Relaxed structures: amorphous SiO2/HfO2 with an oxide layer of 75% W and 25% Ta

Each slab has the added oxide between SiO2 below and HfO2 above. Learned potentials melted, quenched and relaxed it. DFT then relaxed only its middle, for up to 12 steps.

A slab (Hf24O119Si24Ta2W6), relaxed in r2SCAN:
175
Lattice="10.5 0 0 0 10.5 0 0 0 31" pbc="T T F"
O 3.78 10.468 5.432
O 1.109 0.936 5.511
O 9.047 0.356 5.721
O 6.567 9.819 5.691
O 8.426 7.992 5.849
Si 2.573 0.771 6.191
Si 8.095 9.594 6.223
Si 10.237 1.318 6.346
O 6.473 6.124 6.348
O 10.096 2.97 6.356
Si 5.128 10.182 6.356
O 3.135 2.263 6.53
O 8.878 5.301 6.595
Si 7.968 6.648 6.705
O 5.051 3.951 6.875
O 5.435 1.147 7.038
O 4.681 8.892 7.241
Si 4.541 2.48 7.326
Si 9.962 4.317 7.318
Si 5.628 5.337 7.498
O 0.673 5.413 7.597
O 2.347 10.496 7.627
O 8.275 9.634 7.836
O 10.433 0.871 7.9
O 2.32 7.533 8.016
O 4.578 6.407 8.106
O 7.896 7.128 8.274
Si 3.906 7.888 8.255
Si 0.96 6.769 8.491
O 10.276 7.886 8.479
Si 1.273 0.52 8.731
O 6.603 4.826 8.697
O 9.624 3.639 8.765
Si 8.754 8.41 8.787
O 4.354 2.448 8.932
O 1.893 1.823 9.491
O 4.038 8.54 9.731
O 0.939 9.965 9.906
Si 3.181 2.636 10.034
O 1.116 6.22 10.043
Si 9.198 3.389 10.281
Si 6.738 4.974 10.312
O 8.453 8.763 10.279
O 2.747 4.165 10.393
O 8.3 2.037 10.525
O 8.271 4.643 10.72
O 6.395 6.437 10.922
O 5.728 3.932 11.012
Si 2.151 5.514 11.091
O 0.031 3.193 11.189
O 3.92 2.004 11.338
O 3.338 6.594 11.334
Si 3.704 8.169 11.277
Si 1.062 9.834 11.529
Si 8.729 9.007 11.835
O 2.497 9.125 11.836
Si 7.935 1.498 12.031
Si 5.175 2.796 12.015
O 5.083 8.344 12.141
O 10.328 8.915 12.085
O 0.857 0.809 12.174
O 8.102 10.425 12.173
Si 6.33 7.314 12.28
O 6.408 1.828 12.405
Si 0.141 2.23 12.513
O 1.559 5.263 12.591
O 7.787 7.954 12.611
O 9.086 2.114 13.01
O 4.537 3.471 13.314
O 1.03 2.95 13.629
O 8.76 5.248 13.578
O 6.118 6.407 13.637
Si 1.436 4.476 14.004
O 6.642 3.791 14.6
W 7.399 5.398 14.574
O 2.787 4.372 14.935
O 2.666 7.282 14.928
O 9.765 0.358 15.2
Ta 4.609 3.919 15.171
O 0.448 5.043 15.161
O 5.245 5.333 16.21
O 7.925 5.843 16.245
O 4.004 9.309 16.245
O 7.798 2.145 16.313
O 4.76 2.479 16.296
W 9.435 1.458 16.465
W 2.558 7.984 16.48
O 0.253 2.736 16.576
Ta 0.877 4.612 17.024
O 1.206 9.188 16.967
O 6.607 10.479 16.98
O 1.095 6.748 17.127
O 6.204 7.799 17.258
O 8.962 8.101 17.376
W 5.357 9.351 17.507
Hf 6.095 1.985 17.685
O 2.495 4.231 17.782
Hf 6.517 5.807 17.812
O 3.597 7.328 17.796
O 9.21 0.535 17.991
O 6.95 3.84 18.07
W 10.47 8.159 18.126
O 4.559 0.477 18.26
O 10.086 4.601 18.352
O 7.446 1.844 19.417
O 4.927 2.606 19.438
O 10.473 6.926 19.403
O 5.238 8.873 19.41
O 5.057 5.787 19.458
O 7.711 5.809 19.476
O 10.369 9.556 19.464
O 2.318 2.312 19.612
Hf 8.567 3.907 19.564
O 7.794 9.494 19.589
O 2.404 5.89 19.746
O 2.575 9.303 19.675
O 9.845 2.176 19.815
Hf 3.381 4.117 19.809
Hf 3.386 0.656 19.943
W 8.753 0.448 19.99
Hf 3.574 7.503 19.959
Hf 6.068 2.323 21.122
Hf 0.885 2.431 21.112
Hf 6.339 5.826 21.123
Hf 0.803 5.967 21.113
O 7.284 3.934 21.183
Hf 6.387 9.128 21.166
Hf 0.979 9.208 21.199
O 1.991 4.096 21.333
O 9.951 4.272 21.329
O 1.871 0.605 21.397
O 4.725 0.616 21.449
O 7.363 0.578 21.42
O 9.836 0.342 21.524
O 4.718 4.054 21.543
O 7.337 7.514 21.477
O 2.156 7.583 21.48
O 4.828 7.551 21.555
O 10.147 7.635 21.68
O 0.615 2.33 23.222
O 5.867 2.331 23.227
O 0.618 5.826 23.22
O 5.867 5.832 23.228
O 0.617 9.328 23.221
O 5.87 9.327 23.226
O 3.342 2.333 23.424
O 8.588 2.331 23.415
O 3.34 5.834 23.422
O 8.59 5.834 23.415
O 3.339 9.335 23.424
O 8.592 9.331 23.416
Hf 4.456 0.583 23.715
Hf 9.705 0.583 23.703
Hf 4.456 4.085 23.712
Hf 9.704 4.082 23.701
Hf 4.454 7.585 23.714
Hf 9.706 7.582 23.702
Hf 1.869 2.332 24.808
Hf 7.122 2.33 24.809
Hf 1.868 5.83 24.808
Hf 7.123 5.832 24.809
Hf 1.867 9.331 24.809
Hf 7.124 9.329 24.809
O 0.576 0.582 25.177
O 3.015 0.583 25.239
O 5.83 0.581 25.184
O 8.271 0.581 25.231
O 0.575 4.083 25.176
O 3.016 4.082 25.236
O 5.828 4.085 25.184
O 8.269 4.082 25.228
O 0.574 7.582 25.177
O 3.014 7.582 25.237
O 5.828 7.587 25.184
O 8.271 7.58 25.232

A slab (Hf24O119Si24Ta2W6), relaxed in r2SCAN:
175
Lattice="10.5 0 0 0 10.5 0 0 0 31" pbc="T T F"
O 0.8 4.905 5.475
O 2.121 7.28 5.458
O 0.813 2.128 5.82
O 10.127 7.461 5.83
O 3.674 9.359 5.764
O 4.831 1.484 5.868
O 3.021 3.514 5.935
Si 0.868 6.426 6.042
O 6.137 9.443 6.099
Si 1.425 3.586 6.223
O 0.05 10.174 6.233
Si 4.831 10.38 6.342
Si 3.241 7.932 6.43
Si 4.372 2.923 6.624
O 5.405 4.219 6.608
O 4.287 6.705 6.615
Si 9.913 8.779 6.783
O 6.742 6.724 6.851
Si 0.687 0.964 6.97
O 8.355 8.876 7.013
Si 6.857 8.357 7.095
Si 5.452 5.758 7.222
O 2.126 0.716 7.712
O 1.055 6.288 7.661
O 1.073 3.748 7.798
O 2.691 8.242 7.948
O 4.603 10.493 7.935
O 10.264 1.556 8.194
O 4.023 2.496 8.167
O 0.096 8.623 8.245
Si 3.498 0.993 8.565
Si 1.317 7.613 8.551
O 6.269 8.581 8.581
O 5.309 5.519 8.828
Si 0.381 2.865 8.953
O 9.624 3.677 9.654
Si 6.959 8.59 10.032
O 3.266 0.78 10.144
O 1.525 7.247 10.099
O 1.326 2.483 10.208
O 7.623 2.109 10.299
O 7.238 4.766 10.301
Si 5.951 5.751 10.291
O 8.576 8.422 10.252
Si 8.299 3.571 10.596
O 6.618 10.071 10.59
O 6.333 7.264 10.701
Si 2.577 1.94 11.062
Si 7.532 0.77 11.206
O 3.679 3.105 11.156
O 4.748 5.478 11.351
O 9.028 0.18 11.478
Si 9.238 9.07 11.608
Si 1.52 7.671 11.654
O 0.295 8.717 11.824
O 2.956 8.274 12.141
O 8.584 3.684 12.202
Si 4.263 4.195 12.168
O 6.773 1.118 12.56
O 2.233 1.445 12.569
O 1.277 6.358 12.599
O 5.651 3.626 12.803
O 8.363 8.578 12.869
O 3.092 4.51 13.253
O 7.581 6.117 13.259
O 5.784 8.176 13.35
Si 6.013 2.165 13.488
Si 7.335 7.658 13.703
O 4.605 1.48 13.751
Si 2.148 5.712 13.806
Ta 3.974 8.414 13.791
Si 3.059 1.117 13.944
Ta 7.957 4.327 13.906
O 3.03 10.018 14.176
O 3.196 6.827 14.355
O 7.126 2.687 14.515
O 9.498 4.278 14.831
O 1.269 5.355 15.1
O 2.564 1.918 15.26
O 7.573 7.879 15.273
O 6.708 5.068 15.419
O 4.654 3.492 15.743
O 4.5 8.479 15.741
O 9.068 1.38 15.776
O 5.492 0.516 16.243
O 9.298 6.287 16.34
W 0.034 4.922 16.503
W 3.169 2.97 16.74
W 5.934 4.457 16.911
O 1.519 3.627 16.965
W 5.182 9.535 17.027
W 8.35 7.792 17.062
O 9.542 8.989 17.053
O 9.528 3.657 17.333
W 9.012 1.736 17.432
O 6.973 3.19 17.465
O 6.724 8.686 17.515
O 4.014 4.54 17.774
O 7.636 0.714 18.023
O 0.038 0.974 17.989
O 3.562 1.817 17.958
O 0.612 5.813 17.968
O 6.346 5.87 17.967
O 3.877 9.792 18.211
O 8.424 7.114 18.764
O 9 2.044 19.719
O 2.014 4.318 19.811
O 5.88 9.635 19.789
O 1.8 9.736 19.828
Hf 3.663 0.548 19.905
O 5.464 1.596 19.869
O 1.998 1.684 19.892
O 5.643 4.314 19.873
Hf 3.825 5.363 19.851
O 9.041 9.899 19.937
O 9.058 4.86 19.955
Hf 0.496 5.682 20.04
Hf 7.173 5.787 19.993
Hf 7.292 0.636 20.064
Hf 0.226 0.662 20.065
O 2.397 6.81 20.292
O 5.162 6.823 20.336
O 0.068 7.358 21.075
Hf 9 3.3 21.341
O 7.46 7.321 21.285
Hf 1.883 8.499 21.296
Hf 5.678 8.496 21.313
Hf 2.019 3.044 21.407
Hf 5.524 3.005 21.392
Hf 9.016 8.603 21.407
O 3.751 1.909 21.63
O 0.196 2.045 21.601
O 7.326 2.043 21.593
O 3.78 9.497 21.605
O 3.779 4.518 21.748
O 0.351 4.584 21.81
O 7.28 4.587 21.822
O 0.276 9.811 21.875
O 7.294 9.835 21.88
O 2.037 3.399 23.479
O 5.534 3.401 23.481
O 9.036 3.396 23.483
O 2.036 8.648 23.495
O 5.535 8.649 23.495
O 9.035 8.645 23.494
O 2.037 0.674 23.682
O 5.539 0.674 23.684
O 9.037 0.668 23.687
O 2.036 5.926 23.68
O 5.541 5.926 23.685
O 9.038 5.924 23.68
Hf 0.287 4.811 23.965
Hf 3.787 4.814 23.965
Hf 7.289 4.811 23.968
Hf 0.288 10.059 23.978
Hf 3.787 10.061 23.978
Hf 7.286 10.059 23.98
Hf 2.038 2.15 25.064
Hf 5.537 2.149 25.066
Hf 9.038 2.145 25.067
Hf 2.037 7.393 25.074
Hf 5.539 7.395 25.076
Hf 9.039 7.392 25.074
O 0.29 3.44 25.436
O 3.784 3.442 25.436
O 7.283 3.438 25.438
O 0.288 1.001 25.497
O 3.788 1.003 25.495
O 7.287 1 25.5
O 0.287 6.246 25.496
O 3.787 6.247 25.494
O 7.293 6.245 25.498
O 0.287 8.687 25.45
O 3.786 8.687 25.45
O 7.282 8.686 25.452

A slab (Hf24O119Si24Ta2W6), relaxed in r2SCAN:
175
Lattice="10.5 0 0 0 10.5 0 0 0 30" pbc="T T F"
O 8.537 1.519 5.008
O 7.627 9.33 5.044
O 7.318 6.586 5.11
O 9.685 7.836 5.24
O 8.149 4.062 5.282
O 0.241 3.421 5.35
O 1.026 5.926 5.514
Si 7.677 0.293 5.738
Si 9.214 2.897 5.667
O 5.529 4.662 5.654
Si 8.112 7.9 5.674
Si 7.079 5.138 5.844
O 2.837 4.144 5.902
Si 0.442 7.311 6.092
O 6.146 0.677 6.172
Si 1.261 4.443 6.152
O 1.574 8.473 6.358
Si 4.309 4.074 6.58
O 4.557 2.524 6.893
O 8.451 0.153 7.156
O 9.367 2.627 7.265
O 7.882 7.853 7.295
O 7.405 5.312 7.436
Si 5.653 1.527 7.491
O 10.353 6.924 7.543
O 3.285 7.091 7.656
Si 2.449 8.462 7.742
O 0.984 4.418 7.771
Si 8.473 1.536 8.025
O 4.376 4.827 8.015
O 7.002 2.208 8.094
O 3.362 9.729 8.09
Si 7.291 6.694 8.284
O 5.745 7.101 8.432
Si 4.351 6.326 8.591
O 5.261 0.653 8.777
O 1.479 8.414 9.02
Si 0.094 7.595 9.058
O 9.086 0.97 9.429
Si 0.69 4.652 9.374
Si 4.1 10.264 9.415
O 7.915 6.401 9.703
O 9.62 8.755 9.722
O 0.392 6.202 9.829
O 2.039 4.116 10.118
O 3.102 0.736 10.201
O 9.926 3.936 10.215
O 4.011 6.478 10.153
O 4.691 9.069 10.344
Si 9.638 10.281 10.4
O 0.612 0.211 10.906
O 6.182 4.648 11.047
Si 7.207 5.944 11.096
Si 4.7 7.623 11.087
Si 2.063 0.696 11.437
O 6.225 7.184 11.518
Si 2.16 3.812 11.72
O 8.684 10.274 11.721
Si 9.728 4.383 11.799
O 8.611 5.668 11.898
O 2.014 2.216 12.021
O 3.653 4.343 12.215
Si 5.269 4.029 12.29
O 0.788 4.525 12.347
O 5.349 2.412 12.435
O 3.738 7.658 12.373
O 2.668 10.118 12.471
O 0.107 7.458 12.75
O 8.901 3.432 12.834
O 6.466 0.161 13.147
Si 8.002 10.158 13.171
O 6.185 4.615 13.548
O 8.052 8.541 13.533
Si 5.723 1.492 13.729
W 3.202 8.797 13.768
W 9.462 7.45 14.009
O 8.811 0.388 14.397
Ta 7.854 4.077 14.374
O 6.916 2.278 14.536
O 8.927 5.755 14.522
O 4.718 8.971 14.515
O 4.46 1.249 14.7
O 2.23 7.672 14.789
O 2.341 10.133 14.953
O 10.27 8.326 15.293
O 9.129 2.921 15.471
W 8.407 1.355 16.017
O 2.303 2.54 16.02
W 3.128 1.064 16.122
O 7.278 4.513 16.204
O 7.202 10.186 16.356
Ta 1.582 8.772 16.476
O 7.096 2.149 17.084
O 1.861 0.053 17.179
O 9.525 0.962 17.301
O 3.009 8.004 17.303
O 4.263 1.143 17.51
O 5.101 4.493 17.712
O 0.374 8.188 17.73
O 5.514 8.279 17.725
O 8.189 7.906 17.83
W 6.746 3.891 17.858
W 6.992 9.224 17.857
O 7.588 5.208 18.813
Hf 3.87 7.805 19.107
O 2.757 6.048 19.209
O 8.368 9.928 19.215
O 8.247 2.835 19.259
O 6.009 10.212 19.256
O 5.731 2.867 19.385
Hf 9.749 8.239 19.387
O 3.134 2.817 19.453
O 0.263 2.872 19.474
O 10.373 6.237 19.522
O 3.358 9.794 19.498
Hf 4.281 1.088 19.647
O 5.259 6.38 19.624
O 0.374 9.985 19.58
Hf 9.621 1.132 19.698
Hf 9.476 4.474 19.846
Hf 4.135 4.578 19.76
O 8.029 7.888 20.636
Hf 1.524 6.278 20.897
O 2.763 7.913 20.923
Hf 1.702 2.795 20.971
Hf 6.962 2.782 21
Hf 6.729 6.361 20.956
Hf 1.821 9.773 20.969
Hf 6.994 9.774 20.989
O 8.141 1.069 21.14
O 2.829 1.061 21.175
O 8.051 4.617 21.241
O 2.751 4.595 21.265
O 0.28 8.088 21.329
O 5.56 1.09 21.359
O 0.284 1.178 21.422
O 0.251 4.532 21.439
O 5.497 4.509 21.379
O 5.658 8.192 21.431
O 1.437 2.831 23.075
O 6.684 2.836 23.055
O 1.435 6.336 23.078
O 6.682 6.34 23.057
O 1.436 9.838 23.077
O 6.682 9.847 23.053
O 4.155 2.838 23.259
O 9.409 2.833 23.263
O 4.153 6.34 23.255
O 9.41 6.337 23.265
O 4.153 9.839 23.257
O 9.409 9.835 23.261
Hf 5.272 1.089 23.538
Hf 5.271 4.589 23.538
Hf 5.27 8.091 23.536
Hf 0.027 1.085 23.558
Hf 0.024 4.584 23.56
Hf 0.025 8.087 23.56
Hf 7.932 2.834 24.644
Hf 7.932 6.337 24.645
Hf 7.933 9.838 24.642
Hf 2.691 2.835 24.657
Hf 2.692 6.337 24.658
Hf 2.691 9.837 24.658
O 1.396 1.089 25.035
O 6.64 1.093 25.014
O 1.395 4.586 25.034
O 6.639 4.591 25.011
O 1.396 8.088 25.035
O 6.64 8.096 25.007
O 3.84 1.086 25.075
O 9.082 1.083 25.076
O 3.839 4.588 25.073
O 9.079 4.584 25.076
O 3.84 8.087 25.074
O 9.08 8.088 25.078

A slab (Hf24O119Si24Ta2W6), relaxed in r2SCAN:
175
Lattice="10.5 0 0 0 10.5 0 0 0 30" pbc="T T F"
O 0.289 7.352 5.042
O 8.168 8.371 5.04
O 7.539 0.433 5.2
O 8.546 5.795 5.25
O 2.95 8.216 5.247
O 5.524 9.154 5.172
O 7.878 3.098 5.576
Si 9.219 7.242 5.575
Si 7.068 9.426 5.642
O 3.415 0.221 5.902
O 10.325 4.081 5.947
Si 4.06 9.236 5.901
O 9.895 1.526 5.969
Si 1.636 7.568 5.968
Si 8.265 1.59 6.077
O 1.94 2.366 6.095
Si 8.732 4.411 6.068
Si 0.412 2.685 6.512
O 2.099 6.208 6.741
Si 2.875 1.327 6.946
O 9.375 7.399 7.192
O 1.203 8.597 7.158
O 7.112 9.356 7.274
O 4.313 8.902 7.452
O 4.19 2.051 7.592
O 8.316 4.594 7.612
O 7.849 1.303 7.656
O 9.588 9.929 7.906
Si 10.303 8.498 7.955
O 1.874 0.763 8.136
O 0.317 2.795 8.141
O 5.764 4.244 8.141
O 3.12 4.274 8.166
Si 2.657 5.803 8.216
Si 8.041 10.284 8.241
Si 4.426 3.384 8.495
O 3.954 6.67 8.671
Si 7.266 4.151 8.823
Si 4.235 8.249 8.899
Si 0.988 1.739 9.165
O 1.541 5.998 9.352
O 10.442 8.054 9.491
O 5.603 8.56 9.653
O 7.139 2.742 9.75
O 3.069 8.93 9.799
O 7.789 9.995 9.774
O 4.595 2.897 10.024
O 7.738 5.168 10
O 10.189 1.467 10.15
O 2.116 2.161 10.27
Si 0.655 6.898 10.361
Si 6.44 9.583 10.575
O 5.729 0.56 10.731
Si 5.9 2.179 10.667
O 10.147 5.854 11.03
Si 8.732 5.13 11.286
Si 2.51 8.973 11.309
O 1.552 7.675 11.482
Si 9.807 2.085 11.636
O 1.798 10.398 11.576
O 9.083 3.559 11.672
Si 2.054 1.498 11.762
O 6.763 8.736 11.871
O 5.845 2.678 12.232
O 8.914 0.916 12.344
O 0.741 2.187 12.436
O 7.986 6.117 12.369
O 9.319 8.576 12.414
O 3.703 8.888 12.428
O 3.393 1.713 12.649
Si 4.562 2.69 13.219
Si 9.227 10.041 13.173
W 7.741 7.771 13.294
O 3.9 4.154 13.402
O 3.307 6.635 13.815
O 5.981 7.558 13.946
O 0.109 10.298 14.008
O 7.924 9.568 14.052
Ta 4.186 8.334 14.16
O 0.926 5.14 14.357
W 2.687 5.062 14.54
O 5.173 10 14.607
O 5.082 2.275 14.728
O 8.598 7.03 14.759
O 2.576 8.922 15.224
O 2.27 3.288 15.325
Ta 0.652 9.588 15.698
W 5.395 0.793 15.817
O 10.005 2.622 15.756
O 4.569 7.794 16.129
O 9.4 9.167 16.123
W 0.665 3.786 16.174
O 2.893 5.643 16.22
O 6.944 0.698 16.547
O 5.899 5.351 16.517
O 0.797 7.75 16.529
Hf 9.268 7.268 16.66
O 10.243 5.315 16.793
O 7.323 7.726 17.015
O 0.905 0.213 17.09
O 4.215 0.462 17.085
Hf 2.721 7.572 17.175
W 5.766 6.864 17.287
O 1.219 3.514 17.873
O 4.284 7.026 18.465
O 2.491 8.999 18.607
O 1.835 6.435 18.709
O 6.358 3.864 18.916
O 9.157 6.343 18.864
O 9.337 9.037 18.861
O 5.848 9.11 18.887
O 9.356 1.04 19
O 9.103 3.863 19.023
O 6.51 6.361 19.041
O 5.888 1.104 19.124
Hf 0.405 5.082 19.052
Hf 0.604 10.347 19.14
O 2.38 1.02 19.166
Hf 4.151 10.391 19.234
Hf 7.593 10.247 19.313
W 7.65 4.874 19.601
O 4.012 3.504 20.33
O 0.702 3.566 20.432
Hf 2.423 7.538 20.408
Hf 9.411 2.327 20.516
Hf 5.726 2.521 20.509
Hf 5.647 7.688 20.473
Hf 9.399 7.731 20.469
O 0.72 8.792 20.534
Hf 2.407 2.432 20.566
O 7.573 8.748 20.702
O 4.005 8.904 20.657
O 0.531 1.034 20.95
O 7.692 1.025 20.945
O 0.508 6.242 20.871
O 4.161 1.052 20.994
O 7.595 3.637 21.019
O 7.764 6.159 21.018
O 4.089 6.397 21.017
O 2.359 2.192 22.622
O 5.856 2.189 22.62
O 9.359 2.187 22.62
O 2.352 7.44 22.616
O 5.859 7.438 22.618
O 9.361 7.437 22.618
O 2.357 4.914 22.811
O 5.859 4.912 22.812
O 9.358 4.909 22.807
O 2.359 10.166 22.813
O 5.858 10.162 22.81
O 9.358 10.161 22.809
Hf 0.609 0.782 23.103
Hf 4.109 0.782 23.104
Hf 7.609 0.779 23.102
Hf 0.607 6.031 23.1
Hf 4.108 6.029 23.099
Hf 7.61 6.029 23.1
Hf 2.358 3.446 24.204
Hf 5.858 3.444 24.203
Hf 9.358 3.445 24.202
Hf 2.357 8.694 24.2
Hf 5.858 8.695 24.2
Hf 9.358 8.694 24.201
O 0.608 2.154 24.576
O 4.109 2.155 24.577
O 7.608 2.153 24.572
O 0.606 4.596 24.629
O 4.107 4.596 24.629
O 7.61 4.595 24.63
O 0.608 7.403 24.574
O 4.104 7.404 24.567
O 7.61 7.403 24.57
O 0.607 9.845 24.63
O 4.109 9.845 24.63
O 7.607 9.844 24.629

A slab (Hf24O119Si24Ta2W6), relaxed in r2SCAN:
175
Lattice="10.5 0 0 0 10.5 0 0 0 31" pbc="T T F"
O 8.62 4.161 5.431
O 5.714 4.137 5.623
O 0.747 5.16 5.588
O 2.702 7.331 5.716
O 5.277 7.773 5.902
O 7.341 6.293 6.04
O 3.892 2.138 6.05
Si 7.195 4.681 6.101
O 3.81 9.864 6.228
Si 10.064 4.243 6.25
O 3.202 4.806 6.339
Si 2.022 5.938 6.305
Si 4.367 3.67 6.473
Si 3.845 8.242 6.47
O 0.061 2.708 6.599
O 7.486 8.92 6.688
Si 6.628 7.547 6.756
O 9.301 0.423 6.869
Si 3.911 0.792 7.008
Si 8.727 9.537 7.52
O 7.202 4.192 7.639
O 9.757 8.275 7.602
Si 9.943 1.676 7.723
O 9.688 4.899 7.702
O 1.394 6.51 7.688
O 2.667 0.768 8.019
O 5.21 1.019 8.004
O 4.679 3.568 8.063
O 3.847 7.892 8.074
O 6.277 7.185 8.323
Si 0.535 7.675 8.408
Si 8.517 4.153 8.559
O 8.979 2.593 8.675
O 1.433 8.998 8.652
O 0.371 0.977 8.855
Si 5.148 2.332 8.991
O 8.257 10.079 8.97
Si 1.675 0.043 9.056
Si 4.896 7.31 9.181
O 6.485 2.785 9.789
O 8.221 5.083 9.801
O 4.148 6.039 9.896
O 0.057 7.135 9.867
O 4.143 1.788 10.139
O 5.37 8.186 10.45
Si 8.462 10.23 10.586
O 1.955 0.165 10.654
O 1.734 5.419 10.892
O 9.979 10.251 11.118
O 7.836 1.094 11.2
Si 3.333 5.397 11.152
Si 0.461 6.374 11.241
O 7.8 8.905 11.206
Si 7.007 2.462 11.306
O 3.85 3.909 11.414
Si 8.15 5.263 11.389
Si 4.206 2.36 11.644
Si 6.535 7.998 11.572
O 7.064 6.442 11.737
Si 0.828 0.272 11.838
O 9.663 5.601 11.84
O 7.75 3.772 11.928
O 5.709 2.222 12.237
O 0.941 7.341 12.428
O 0.73 1.7 12.647
O 3.641 6.082 12.604
O 3.247 1.626 12.672
O 5.851 8.628 12.891
O 1.178 9.79 13.071
Si 0.528 8.397 13.572
O 9.4 8.446 13.722
O 2.315 3.921 13.924
W 2.026 2.195 14.022
W 3.875 5.541 14.406
O 5.212 6.644 14.691
Ta 5.47 8.847 14.717
O 3.622 8.866 14.816
O 1.019 8.115 15.056
Si 8.68 8.767 15.133
O 5.904 0.098 15.189
O 3.178 1.508 15.204
O 7.211 8.136 15.243
O 4.598 4.119 15.254
O 2.668 6.249 15.435
O 0.801 1.988 15.514
O 8.712 10.335 15.48
Hf 2.461 8.274 16.331
Hf 7.309 0.923 16.377
O 9.395 7.963 16.394
O 9.056 4.999 16.664
O 4.983 8.191 16.836
O 1.979 10.184 16.754
O 8.773 2.349 16.871
W 1.877 1.483 17.005
O 6.362 2.709 17.085
O 2.777 3.095 17.236
Hf 4.648 3.76 17.34
O 6.502 5.153 17.363
W 8.078 3.893 17.5
O 4.144 5.744 17.486
W 5.729 6.857 17.779
O 7.134 10.486 18.017
O 7.356 7.578 18.107
O 2.299 7.469 18.211
W 9.208 8.226 18.182
O 0.68 1.571 18.306
O 10.291 9.653 18.349
O 3.418 0.978 18.394
O 9.971 6.887 18.884
O 8.503 3.97 19.261
Hf 3.067 6.054 19.308
O 4.597 4.114 19.378
O 5.145 6.945 19.471
O 1.694 4.739 19.66
O 8.444 9.141 19.848
O 5.008 9.561 19.847
Hf 6.838 0.129 19.98
Hf 10.267 0.453 19.998
Ta 3.566 0.472 20.148
O 1.746 10.149 20.1
O 8.368 1.381 20.424
O 5.426 1.506 20.468
O 0.171 2.197 20.879
O 3.156 7.295 21.001
O 3.066 2.1 21.051
Hf 8.754 3.288 21.199
Hf 4.948 3.367 21.185
Hf 1.571 3.622 21.241
O 10.454 7.338 21.421
Hf 5.123 8.174 21.354
Hf 1.533 8.509 21.386
O 6.837 7.091 21.482
Hf 8.577 8.021 21.518
O 6.861 3.98 21.646
O 10.258 4.496 21.823
O 3.393 4.558 21.828
O 6.822 9.647 21.801
O 10.291 9.869 21.76
O 3.458 9.725 21.857
O 1.59 3.316 23.438
O 5.089 3.321 23.435
O 8.597 3.316 23.437
O 1.593 8.565 23.445
O 5.092 8.57 23.443
O 8.601 8.565 23.446
O 1.589 0.593 23.641
O 5.091 0.595 23.635
O 8.593 0.591 23.64
O 1.592 5.844 23.638
O 5.093 5.848 23.631
O 8.594 5.844 23.635
Hf 3.343 4.733 23.919
Hf 6.842 4.734 23.918
Hf 10.343 4.731 23.923
Hf 3.339 9.982 23.928
Hf 6.841 9.982 23.927
Hf 10.343 9.979 23.932
Hf 1.59 2.071 25.026
Hf 5.09 2.071 25.02
Hf 8.591 2.068 25.024
Hf 1.593 7.316 25.03
Hf 5.094 7.317 25.025
Hf 8.596 7.315 25.029
O 3.341 0.925 25.45
O 6.839 0.924 25.448
O 3.34 3.366 25.394
O 6.839 3.365 25.39
O 10.341 3.364 25.399
O 3.346 6.171 25.447
O 6.843 6.171 25.446
O 3.341 8.613 25.402
O 6.844 8.613 25.399
O 10.346 8.611 25.408
O 10.339 0.923 25.454
O 10.342 6.169 25.451
